Relaxed surfaces of ScTlSe2 (R-3m)

Miller indices refer to the conventional cell with roughly a = 3.9 Å, c = 22.9 Å. A slab's termination, or an adsorbate's site, needn't be the most stable one. Unless it was free, the lattice is the bulk crystal's, which may come from another functional.

A (0001) slab (4 Sc, 8 Se and 4 Tl atoms), relaxed in r2SCAN+rVV10:
16
Lattice="3.9306 0 0 0 6.808 0 0 0 30.2302" pbc="T T F"
Tl 0 0.057 7.823
Se 0 2.286 9.778
Se 1.965 5.666 9.761
Sc 1.965 1.151 11.255
Sc 0 4.519 11.296
Se 1.965 3.411 12.786
Se 0 6.798 12.772
Tl 1.965 5.688 15.063
Tl 0 2.255 15.167
Se 0 4.532 17.444
Se 1.965 1.144 17.458
Sc 1.965 3.424 18.934
Sc 0 6.791 18.975
Se 0 2.277 20.469
Se 1.965 5.657 20.452
Tl 1.965 1.078 22.407

A (0001) slab (2 Sc, 4 Se and 2 Tl atoms), relaxed in r2SCAN+rVV10 with the first 3 atoms held:
8
Lattice="3.9306 0 0 -1.9653 3.404 0 0 0 27.8991" pbc="T T F"
Sc 1.965 1.135 11.283
Se 0 0 12.784
Tl 0 2.269 15.115
Tl 0 0 7.544
Se 0 2.269 9.697
Se 1.965 1.135 17.152
Sc 0 0 18.795
Se 0 2.269 20.127
